Relaxed crystal structures

Rh5InGa4 (P4/mmm), relaxed in r2SCAN:
{"group": "P4/mmm", "cell": {"a": 2.986, "c": 15.848}, "sites": [["Rh", "1a", 0, 0, 0], ["Rh", "2g", 0, 0, 0.1893], ["Rh", "2g", 0, 0, 0.3797], ["In", "1d", 0.5, 0.5, 0.5], ["Ga", "2h", 0.5, 0.5, 0.0961], ["Ga", "2h", 0.5, 0.5, 0.2894]]}

LuRhIn (Pnma), relaxed in r2SCAN:
{"group": "Pnma", "cell": {"a": 6.869, "b": 4.21, "c": 8.409}, "sites": [["Lu", "4c", 0.0372, 0.25, 0.1748], ["Rh", "4c", 0.2438, 0.25, 0.87], ["In", "4c", 0.1428, 0.25, 0.5599]]}
